Relaxed structures: Fm-3m ThP(100) on P-43n Ag3PO4(100)

4 cells of ThP(100) on 2 of Ag3PO4(100), with [01-1] along [011]; the film is strained by +2.2% and +2.2% in the plane and −0.4% along its normal. The learned potential PET-MAD placed the film on the substrate, for up to three pairs of terminations. DFT then relaxed up to 6 Å on each side of the interface, with the rest of the substrate held and the rest of the film rigid, and the same atoms of each slab alone.

The interface (48 Ag, 64 O, 32 P and 16 Th atoms), relaxed in r2SCAN+rVV10:
160
Lattice="5.9819 5.9819 0 -5.9819 5.9819 0 0 0 48" pbc="T T F"
Ag 2.973 5.968 6.985
O 2.196 4.005 7.084
O 3.768 7.925 7.084
O -1.957 8.131 7.137
O 1.956 9.794 7.152
P -2.924 8.977 7.942
Ag -0.109 1.555 8.036
Ag 0.108 4.348 8.037
P 2.922 8.937 7.95
Ag 0.008 7.542 8.07
Ag -0.008 10.333 8.075
O 2.02 2.115 8.72
O -2.009 3.834 8.718
O 2.102 8.078 8.986
O -2.098 9.849 8.966
Ag -2.992 5.967 9.424
Ag 2.988 5.973 9.803
O -5.035 5.12 10.189
O 0.894 5.075 10.184
O -0.945 6.817 10.178
O 5.089 6.862 10.177
Ag -1.587 3.006 10.968
Ag 1.495 2.955 10.968
P -0.037 5.946 11.074
P -5.951 5.995 11.075
Ag -1.566 8.964 11.058
Ag 1.465 8.961 11.072
O 0.899 0.947 11.959
O -0.907 5.017 11.959
O 0.841 6.855 11.971
O -0.846 11.071 11.974
Ag -2.991 5.982 12.572
Ag 2.991 5.982 12.572
O -2.097 2.097 13.174
O -3.885 3.885 13.174
O 2.097 3.885 13.174
O -2.097 8.079 13.174
Ag 0 1.496 14.067
P -2.991 2.991 14.067
P 2.991 2.991 14.067
Ag 0 4.486 14.067
Ag 0 7.477 14.067
Ag 0 10.468 14.067
O 2.097 2.097 14.961
O -2.097 3.885 14.961
O 3.885 3.885 14.961
O 2.097 8.079 14.961
Ag -2.991 5.982 15.562
Ag 2.991 5.982 15.562
O -0.893 0.893 16.165
O -5.088 5.088 16.165
O 0.894 5.088 16.165
O -0.894 6.875 16.165
P 0 0 17.058
Ag -1.496 2.991 17.058
Ag 1.496 2.991 17.058
P 0 5.982 17.058
Ag -1.496 8.973 17.058
Ag 1.496 8.973 17.058
O 0.893 0.893 17.952
O -0.894 5.088 17.952
O 5.088 5.088 17.952
O 0.894 6.875 17.952
Ag -2.991 5.982 18.553
Ag 2.991 5.982 18.553
O -2.097 2.097 19.155
O -3.885 3.885 19.155
O 2.097 3.885 19.155
O -2.097 8.079 19.155
Ag 0 1.496 20.049
P -2.991 2.991 20.049
P 2.991 2.991 20.049
Ag 0 4.486 20.049
Ag 0 7.477 20.049
Ag 0 10.468 20.049
O 2.097 2.097 20.942
O -2.097 3.885 20.942
O 3.885 3.885 20.942
O 2.097 8.079 20.942
Ag -2.991 5.982 21.544
Ag 2.991 5.982 21.544
O -0.893 0.893 22.146
O -5.088 5.088 22.146
O 0.894 5.088 22.146
O -0.894 6.875 22.146
P 0 0 23.04
Ag -1.496 2.991 23.04
Ag 1.496 2.991 23.04
P 0 5.982 23.04
Ag -1.496 8.973 23.04
Ag 1.496 8.973 23.04
O 0.893 0.893 23.933
O -0.894 5.088 23.933
O 5.088 5.088 23.933
O 0.894 6.875 23.933
Ag -2.991 5.982 24.535
Ag 2.991 5.982 24.535
O 2.045 3.806 25.096
O -1.957 8.149 25.156
O 2.148 9.797 25.171
O -2.022 2.073 25.303
P -2.944 9.013 25.999
Ag 0.145 10.684 25.981
Ag 0.107 1.712 26.124
P -2.917 3.026 26.15
Ag 0.042 4.606 26.082
Ag 0.109 7.649 26.099
O 3.868 4.114 26.754
O -3.724 8.068 26.938
O -2.046 3.975 26.985
O 2.151 8.163 27.112
Ag -2.716 6.123 27.417
Ag 2.966 6.098 27.401
O -4.893 5.021 28.152
O -0.416 6.169 28.151
O -0.64 0.899 28.291
O 1.369 4.402 28.303
Ag -0.792 9.156 28.346
P 0.417 5.29 29.076
P -5.686 5.962 29.069
Ag 1.858 9.277 29.64
Ag 2.673 3.217 29.703
O -4.691 6.772 29.95
Ag 4.091 7.81 29.928
O -0.533 4.438 29.981
O 1.243 6.225 30.032
Ag -1.474 7.299 30.032
O -0.552 11.064 30.046
Th 1.83 6.957 32.049
Th -1.119 10.024 31.98
Th -1.14 4.016 32.085
Th -4.138 7.006 32.123
P 1.851 9.998 32.145
P 1.903 3.96 32.222
P 4.82 7.041 32.292
P -1.148 6.939 32.4
P -1.141 4.003 35.033
P -4.144 6.987 35.047
P 1.846 6.993 35.01
P -1.135 9.993 34.983
Th 1.866 3.994 35.122
Th 4.823 7.003 35.14
Th 1.843 9.968 35.109
Th -1.149 7.005 35.172
Th -1.142 4.003 37.989
P 1.847 4.001 37.997
Th -4.133 6.994 37.989
P -1.145 6.992 37.997
Th 1.849 6.994 37.989
P 4.837 6.992 37.997
Th -1.142 9.985 37.989
P 1.847 9.983 37.997
Th 1.847 3.995 40.745
Th -1.144 6.986 40.745
Th 4.838 6.986 40.745
Th 1.847 9.977 40.745
P -1.142 3.997 40.962
P -4.133 6.987 40.962
P 1.849 6.987 40.962
P -1.142 9.978 40.962

The strained slab of Fm-3m ThP(100) alone (16 P and 16 Th atoms), relaxed in r2SCAN+rVV10:
32
Lattice="5.9819 5.9819 0 -5.9819 5.9819 0 0 0 22.4" pbc="T T F"
P 1.88 4.023 6.777
P -1.111 7.014 6.777
P 4.871 7.014 6.777
P 1.88 10.005 6.777
Th -1.112 4.023 6.993
Th -4.102 7.014 6.993
Th 1.879 7.014 6.994
Th -1.111 10.005 6.993
P -1.111 4.026 9.754
Th 1.879 4.026 9.775
P -4.103 7.017 9.754
Th -1.112 7.017 9.775
P 1.879 7.017 9.754
Th 4.87 7.017 9.775
P -1.112 10.008 9.754
Th 1.879 10.008 9.775
Th -1.11 4.029 12.645
Th -4.101 7.02 12.645
Th 1.881 7.02 12.645
Th -1.11 10.011 12.645
P 1.878 4.027 12.653
P -1.113 7.018 12.653
P 4.869 7.018 12.653
P 1.878 10.009 12.653
Th 1.878 4.021 15.401
Th -1.113 7.012 15.401
Th 4.869 7.012 15.401
Th 1.878 10.003 15.401
P -1.11 4.023 15.618
P -4.101 7.013 15.618
P 1.881 7.013 15.618
P -1.11 10.005 15.618
